Relaxed structures: Cmcm Nb2B3(111) on Fm-3m Cu(111)

2 cells of Nb2B3(111) on 16 of Cu(111), with [10-1] along [3-41]; the film is strained by +2.4% and −3.3% in the plane and +0.4% along its normal. The learned potential PET-MAD placed the film on the substrate, for up to three pairs of terminations. DFT then relaxed up to 6 Å on each side of the interface, with the rest of the substrate held and the rest of the film rigid, and the same atoms of each slab alone.

The strained slab of Cmcm Nb2B3(111) alone (72 B and 48 Nb atoms), relaxed in r2SCAN+rVV10:
120
Lattice="-2.5239 8.7432 0 -10.0957 0 0 0 0 26.88" pbc="T T F"
B -1.381 1.019 6.924
B -2.643 5.391 6.924
Nb -1.269 3.446 7.139
Nb -2.531 7.818 7.139
B -9.899 1.529 7.15
B -11.161 5.901 7.15
B -2.799 1.692 7.516
B -4.061 6.063 7.515
B -4.371 1.131 7.739
B -5.633 5.502 7.739
Nb -4.123 3.652 7.886
Nb -5.385 8.023 7.886
B -9.305 2.911 8.11
B -10.567 7.283 8.11
Nb -8.08 0.924 8.416
Nb -9.342 5.296 8.415
B -5.721 1.821 8.506
B -6.983 6.192 8.506
Nb -6.994 3.77 8.626
Nb -8.256 8.142 8.626
B -2.265 3.008 9.148
B -3.527 7.38 9.149
Nb -0.826 1.109 9.286
B -10.678 3.57 9.331
Nb -2.088 5.481 9.286
B -11.94 7.941 9.331
B -5.223 3.115 9.938
B -6.485 7.486 9.938
Nb -3.742 1.242 10.069
B -3.546 3.705 10.139
Nb -5.004 5.613 10.069
B -4.808 8.077 10.139
B -8.953 0.515 10.559
Nb -8.889 2.946 10.641
B -10.214 4.886 10.559
Nb -10.151 7.317 10.641
Nb -6.569 1.383 10.854
B -6.52 3.799 10.936
Nb -7.831 5.754 10.854
B -7.782 8.17 10.936
B -1.858 0.613 11.402
B -3.12 4.984 11.402
Nb -1.656 3.083 11.499
Nb -2.918 7.455 11.499
B -10.269 1.188 11.596
B -11.531 5.559 11.596
B -4.779 0.733 12.202
B -6.041 5.104 12.202
Nb -4.572 3.222 12.307
Nb -5.833 7.594 12.307
B -3.11 1.313 12.408
B -4.372 5.685 12.408
B -9.788 2.496 12.834
B -11.05 6.868 12.834
Nb -8.479 0.532 12.921
Nb -9.741 4.904 12.921
Nb -7.406 3.362 13.127
Nb -8.668 7.734 13.127
B -6.099 1.396 13.213
B -7.361 5.768 13.213
B -2.685 2.585 13.646
B -3.947 6.957 13.646
Nb -1.233 0.696 13.755
B -1.011 3.173 13.849
Nb -2.495 5.068 13.755
B -2.273 7.544 13.849
B -5.621 2.7 14.46
B -6.883 7.071 14.46
Nb -4.136 0.802 14.555
Nb -5.398 5.173 14.555
B -3.945 3.288 14.664
B -5.207 7.659 14.664
B -9.37 0.08 15.093
B -10.632 4.451 15.093
Nb -9.319 2.499 15.18
Nb -10.581 6.87 15.18
Nb -6.983 0.952 15.379
Nb -8.245 5.324 15.379
B -6.93 3.374 15.469
B -8.192 7.746 15.469
B -2.258 0.184 15.917
B -3.52 4.556 15.917
Nb -2.073 2.65 16.032
Nb -3.335 7.021 16.032
B -0.585 0.757 16.119
B -1.847 5.129 16.119
B -5.193 0.3 16.726
B -6.455 4.672 16.726
Nb -4.971 2.771 16.8
Nb -6.233 7.143 16.8
B -3.519 0.889 16.93
B -4.781 5.261 16.93
Nb -8.864 0.125 17.422
B -10.208 2.068 17.368
Nb -10.126 4.496 17.422
B -11.47 6.44 17.368
Nb -7.832 2.924 17.62
Nb -9.094 7.295 17.62
B -6.518 0.979 17.734
B -7.78 5.351 17.734
Nb -1.645 0.234 18.233
Nb -2.906 4.605 18.233
B -3.089 2.136 18.333
B -4.351 6.508 18.333
B -1.426 2.736 18.469
B -2.688 7.108 18.469
Nb -4.571 0.353 18.977
Nb -5.833 4.724 18.977
B -4.387 2.884 19.119
B -5.649 7.256 19.119
B -5.995 2.291 19.209
B -7.257 6.662 19.209
B -10.983 4.093 19.56
B -12.245 8.464 19.56
Nb -9.724 2.125 19.663
Nb -10.986 6.497 19.663
Nb -7.408 0.563 19.855
B -7.448 2.95 19.924
Nb -8.669 4.934 19.855
B -8.71 7.322 19.924
